Relaxed structures: Pnma YF3(111) on R-3m TlBiS2(10-11)

1 cell of YF3(111) on 2 of TlBiS2(10-11), with [10-1] along [01-1-1]; the film is strained by +3.4% and −0.8% in the plane and −1.0% along its normal. The learned potential PET-MAD placed the film on the substrate, for up to three pairs of terminations. DFT then relaxed up to 6 Å on each side of the interface, with the rest of the substrate held and the rest of the film rigid, and the same atoms of each slab alone.

The interface (14 Bi, 72 F, 28 S, 14 Tl and 24 Y atoms), relaxed in r2SCAN+rVV10:
152
Lattice="-2.0503 7.4457 0 -8.201 0 0 0 0 57.6" pbc="T T F"
Tl -8.234 3.747 6.786
S -6.239 5.718 7.706
S -1.96 5.726 7.705
Bi -8.207 7.311 8.52
Bi -4.135 7.363 8.583
S -8.282 1.827 9.408
S -4.013 1.772 9.434
Tl -6.093 3.992 10.172
Tl -2.084 4.022 10.227
S -8.19 6.404 10.981
S -4.109 6.394 10.984
Bi -4.101 0.701 11.925
Bi -8.197 0.733 11.956
S -6.151 2.356 12.926
S -2.05 2.356 12.926
Tl -8.201 4.623 13.76
Tl -4.101 4.623 13.76
S -6.151 6.89 14.594
S -2.05 6.89 14.594
Bi -6.151 1.182 15.513
Bi -2.05 1.182 15.513
S -8.201 2.92 16.432
S -4.101 2.92 16.432
Tl -6.151 5.188 17.266
Tl -2.05 5.188 17.266
S -6.151 0.009 18.1
S -2.05 0.009 18.1
Bi -8.201 1.747 19.019
Bi -4.101 1.747 19.019
S -6.151 3.485 19.938
S -2.05 3.485 19.938
Tl -8.201 5.752 20.772
Tl -4.101 5.752 20.772
S -8.201 0.574 21.606
S -4.101 0.574 21.606
Bi -6.151 2.312 22.525
Bi -2.05 2.312 22.525
S -8.201 4.049 23.444
S -4.101 4.049 23.444
Tl -6.151 6.317 24.278
Tl -2.05 6.317 24.278
S -6.151 1.138 25.112
S -2.05 1.138 25.112
Bi -8.201 2.812 26.114
Bi -4.106 2.803 26.055
S -2.037 4.528 27.031
S -6.169 4.51 27.207
Tl -8.284 6.886 27.783
Tl -4.048 6.885 27.826
S -4.056 1.628 28.475
S -8.184 1.677 28.623
Bi -2.148 3.429 29.469
Bi -6.258 3.431 29.621
S -4.061 5.218 30.341
S -8.213 4.939 30.528
Tl -6.71 7.371 30.985
F -2.897 2.044 31.496
F -0.398 0.304 32.396
F -6.774 2.715 32.502
F -5.826 5.416 32.716
F -2.009 4.53 32.916
Y -3.686 6.051 32.951
F -8.229 6.719 33.19
Y -2.912 2.538 33.52
Y -7.75 4.584 33.519
F -0.739 2.547 33.852
F -2.706 0.286 33.953
Y -7.174 1.089 33.999
F -4.841 1.502 34.214
F -4.115 4.243 34.397
F -2.282 6.621 34.626
F -6.666 3.177 35.003
F -6.456 5.689 35.141
F -9.014 4.588 35.6
F -2.719 2.213 35.662
F -8.281 7.407 35.782
Y -3.996 0.304 36.071
F -8.404 1.222 36.171
F -4.253 6.364 36.256
Y -5.286 4.282 36.471
Y -1.958 6.442 36.812
F -3.01 4.361 36.992
F -5.021 2.059 37.084
Y -1.212 2.958 37.23
F -7.151 3.379 37.529
F -6.417 6.08 37.634
F -2.505 1.039 37.73
F -9.009 5.013 38.176
F -6.66 0.076 38.264
F -4.96 4.055 38.707
F -3.102 6.462 38.804
F -8.509 1.72 38.91
Y -6.238 2.153 39.217
F -2.447 3.051 39.334
F -4.458 0.759 39.427
Y -7.54 6.108 39.616
Y -2.205 0.833 39.966
F -7.3 3.892 40.246
F -5.288 6.184 40.158
Y -3.505 4.789 40.365
F -9.436 5.224 40.674
F -6.647 0.485 40.778
F -4.785 2.889 40.874
F -3.088 6.864 41.319
F -0.74 1.926 41.408
F -3.332 0.867 41.947
F -7.24 5.906 41.851
F -2.588 3.571 42.054
Y -8.518 4.003 42.36
F -4.727 4.902 42.477
F -6.738 2.61 42.57
Y -7.77 0.513 42.759
Y -4.485 2.684 43.109
F -5.518 0.589 43.302
F -9.58 5.743 43.39
Y -5.785 6.64 43.509
F -3.515 7.075 43.817
F -0.726 2.336 43.921
F -7.065 4.74 44.017
F -3.318 1.269 44.463
F -3.02 3.777 44.551
F -7.47 0.311 44.994
F -5.612 2.718 45.091
F -4.868 5.421 45.197
Y -2.614 5.848 45.513
F -7.007 6.745 45.639
F -9.025 4.433 45.721
Y -1.866 2.337 45.928
Y -6.748 4.521 46.232
F -1.568 0.148 46.517
F -7.771 2.42 46.478
Y -5.978 1.034 46.683
F -3.744 1.4 47.015
F -3.037 4.204 47.111
F -9.286 6.59 47.115
F -5.627 3.103 47.617
F -5.361 5.637 47.712
F -1.502 2.157 48.139
F -7.989 4.576 48.198
F -7.174 7.284 48.57
Y -2.802 0.321 48.871
F -7.233 1.093 48.908
F -3.022 6.423 48.882
Y -4.312 4.194 49.132
Y -9.082 6.271 49.271
F -3.805 2.098 49.668
Y -8.291 2.943 49.737
F -2.069 4.258 49.716
F -6.182 3.383 50.157
F -5.062 6.01 50.229
F -1.232 1.274 50.514
F -8.22 5.029 50.8

The strained slab of Pnma YF3(111) alone (72 F and 24 Y atoms), relaxed in r2SCAN+rVV10:
96
Lattice="-2.0503 7.4457 0 -8.201 0 0 0 0 32" pbc="T T F"
F -2.9 0.765 6.623
F -2.894 4.339 6.872
F -0.339 0.223 6.998
F -5.838 5.308 7.101
F -6.778 2.667 7.211
Y -3.922 6.223 7.567
F -8.297 6.485 7.768
Y -3.047 2.414 7.996
F -0.882 2.729 8.252
Y -7.56 4.5 8.256
Y -7.151 0.944 8.549
F -4.863 1.352 8.804
F -2.593 0.258 8.991
F -4.185 4.236 9.04
F -2.328 6.448 9.192
F -6.634 3.071 9.691
F -6.337 5.67 9.715
F -2.788 2.32 10.214
F -8.921 4.551 10.216
F -8.281 7.323 10.37
F -8.429 1.181 10.665
Y -3.969 0.297 10.755
F -4.223 6.304 11.011
Y -5.205 4.241 11.1
Y -1.948 6.408 11.412
F -2.945 4.337 11.637
F -5.006 2.029 11.735
Y -1.181 2.933 11.808
F -7.13 3.36 12.15
F -6.395 6.068 12.246
F -2.483 1.027 12.342
F -8.987 5.001 12.787
F -6.639 0.064 12.876
F -4.939 4.043 13.319
F -3.081 6.45 13.415
F -8.487 1.708 13.522
Y -6.216 2.141 13.828
F -2.425 3.039 13.946
F -4.437 0.747 14.038
Y -7.519 6.096 14.227
Y -2.183 0.822 14.577
F -5.266 6.172 14.77
F -7.278 3.881 14.858
Y -3.483 4.777 14.977
F -9.415 5.212 15.285
F -6.625 0.473 15.389
F -4.763 2.878 15.485
F -3.066 6.852 15.931
F -0.718 1.915 16.02
F -7.219 5.894 16.462
F -3.31 0.855 16.559
F -2.566 3.559 16.666
Y -8.497 3.992 16.972
F -4.705 4.89 17.089
F -6.717 2.598 17.182
Y -7.748 0.501 17.371
Y -4.463 2.672 17.721
F -5.496 0.577 17.913
F -9.558 5.731 18.002
Y -5.763 6.628 18.12
F -3.494 7.063 18.429
F -0.704 2.324 18.533
F -7.043 4.728 18.629
F -3.296 1.257 19.074
F -2.998 3.765 19.163
F -7.448 0.299 19.606
F -5.59 2.706 19.702
F -4.846 5.41 19.809
Y -2.592 5.836 20.125
F -9.004 4.421 20.332
F -6.985 6.733 20.25
Y -1.845 2.325 20.539
Y -6.726 4.51 20.843
F -1.547 0.136 21.128
F -7.749 2.408 21.09
Y -5.956 1.022 21.295
F -3.722 1.388 21.626
F -3.015 4.193 21.723
F -9.264 6.579 21.726
F -5.605 3.091 22.229
F -5.339 5.625 22.324
F -1.481 2.146 22.751
F -7.967 4.564 22.809
F -7.152 7.272 23.182
Y -2.78 0.309 23.483
F -7.212 1.081 23.52
F -3.001 6.412 23.494
Y -4.29 4.182 23.744
Y -9.06 6.259 23.883
F -3.783 2.086 24.279
Y -8.269 2.931 24.348
F -2.047 4.246 24.327
F -6.16 3.371 24.768
F -5.04 5.999 24.84
F -1.21 1.262 25.126
F -8.198 5.017 25.411

The interface (14 Bi, 72 F, 28 S, 14 Tl and 24 Y atoms), relaxed in r2SCAN+rVV10:
152
Lattice="-2.0503 7.4457 0 -8.201 0 0 0 0 57.6" pbc="T T F"
Bi -2.099 0.18 6.792
S -8.294 1.586 7.389
S -4.014 1.685 7.41
Tl -6.294 3.982 8.074
Tl -2.002 3.846 8.255
S -4.164 6.234 8.993
S -8.173 6.236 9.212
Bi -8.117 0.533 9.964
Bi -4.205 0.542 9.969
S -6.191 2.346 10.774
S -2.024 2.342 10.902
Tl -4.061 4.545 11.76
Tl -8.208 4.634 11.76
S -6.151 6.89 12.584
S -2.05 6.89 12.584
Bi -6.151 1.182 13.503
Bi -2.05 1.182 13.503
S -8.201 2.92 14.422
S -4.101 2.92 14.422
Tl -6.151 5.188 15.256
Tl -2.05 5.188 15.256
S -6.151 0.009 16.09
S -2.05 0.009 16.09
Bi -8.201 1.747 17.009
Bi -4.101 1.747 17.009
S -6.151 3.485 17.928
S -2.05 3.485 17.928
Tl -8.201 5.752 18.762
Tl -4.101 5.752 18.762
S -8.201 0.574 19.596
S -4.101 0.574 19.596
Bi -6.151 2.312 20.515
Bi -2.05 2.312 20.515
S -8.201 4.049 21.434
S -4.101 4.049 21.434
Tl -6.151 6.317 22.268
Tl -2.05 6.317 22.268
S -6.151 1.138 23.102
S -2.05 1.138 23.102
Bi -8.201 2.876 24.021
Bi -4.101 2.876 24.021
S -6.151 4.614 24.94
S -2.05 4.614 24.94
Tl -4.042 6.915 25.803
Tl -8.266 7.008 25.755
S -8.204 1.748 26.631
S -4.114 1.723 26.67
Bi -2.116 3.483 27.475
Bi -6.03 3.601 27.509
S -4.082 5.298 28.316
S -8.221 5.229 28.361
Tl -3.979 0.031 29.308
Tl -8.137 0.119 29.697
S -1.965 2.299 30.166
S -6.209 2.648 30.24
Bi -8.381 4.027 30.668
F -7.59 6.641 31.489
F -4.563 4.838 32.402
F -2.808 7.238 32.466
F -7.854 2.347 32.708
F -4.034 1.51 32.782
Y -5.7 3.048 32.914
F -2.059 3.74 33.109
Y -7.015 6.958 33.45
Y -1.618 1.615 33.527
F -6.825 4.71 33.891
Y -3.06 5.556 33.941
F -4.858 7.017 33.881
F -8.948 5.96 34.197
F -6.106 1.242 34.36
F -4.296 3.611 34.571
F -0.504 0.192 34.968
F -8.5 2.696 35.104
F -2.854 1.614 35.568
F -6.838 6.655 35.621
F -2.127 4.407 35.732
Y -8.096 4.757 36.033
F -4.3 5.661 36.132
F -6.292 3.369 36.203
Y -7.32 1.283 36.43
Y -4 3.449 36.771
F -5.051 1.364 36.951
F -9.119 6.506 37.056
Y -5.31 7.399 37.183
F -0.997 0.382 37.488
F -8.461 3.081 37.593
F -6.599 5.485 37.689
F -2.852 2.014 38.134
F -2.554 4.522 38.223
F -7.005 1.056 38.666
F -5.147 3.463 38.762
F -4.403 6.166 38.869
Y -2.132 6.599 39.175
F -4.492 0.052 39.293
F -8.553 5.206 39.385
Y -1.384 3.109 39.574
Y -6.3 5.28 39.924
F -7.333 3.185 40.117
F -1.144 0.893 40.205
Y -5.549 1.79 40.324
F -3.28 2.225 40.632
F -2.54 4.931 40.736
F -8.88 7.336 40.832
F -5.132 3.865 41.278
F -4.834 6.373 41.367
F -1.084 2.907 41.809
F -7.427 5.314 41.906
F -4.633 0.572 42.012
Y -2.362 1.004 42.319
F -6.772 1.903 42.436
F -2.632 7.056 42.529
Y -3.664 4.959 42.718
Y -8.58 7.131 43.068
F -3.424 2.744 43.348
F -1.412 5.036 43.26
Y -7.83 3.641 43.467
F -5.56 4.075 43.776
F -4.821 6.782 43.88
F -0.908 1.741 43.976
F -7.412 5.715 44.421
F -5.064 0.778 44.51
F -3.364 4.758 44.953
F -9.707 7.164 45.049
F -6.913 2.422 45.156
Y -4.659 2.849 45.472
F -9.052 3.746 45.597
F -2.869 1.434 45.679
Y -5.961 6.784 45.886
Y -0.591 1.522 46.19
F -3.665 6.867 46.436
F -5.663 4.595 46.475
Y -1.872 5.481 46.642
F -7.838 5.847 46.973
F -5.081 1.205 47.07
F -3.129 3.591 47.073
F -7.671 0.104 47.576
F -7.405 2.638 47.671
F -5.597 6.604 48.097
F -1.833 1.577 48.156
F -9.219 4.285 48.529
F -5.067 3.424 48.841
Y -6.897 4.767 48.83
F -3.127 5.54 48.867
Y -6.356 1.195 49.091
Y -2.925 3.272 49.23
F -7.9 6.544 49.626
F -4.113 1.259 49.674
Y -4.184 7.389 49.695
F -8.226 0.384 50.115
F -7.106 3.011 50.187
F -5.327 5.721 50.473
F -2.063 2.03 50.758
